Relaxed crystal structures

CdRh2O4 (Fd-3m), relaxed in r2SCAN+U:
{"group": "Fd-3m", "origin": 2, "cell": {"a": 8.795}, "sites": [["Cd", "8a", 0.125, 0.125, 0.125], ["Rh", "16d", 0.5, 0.5, 0.5], ["O", "32e", 0.2679, 0.2679, 0.2679]]}
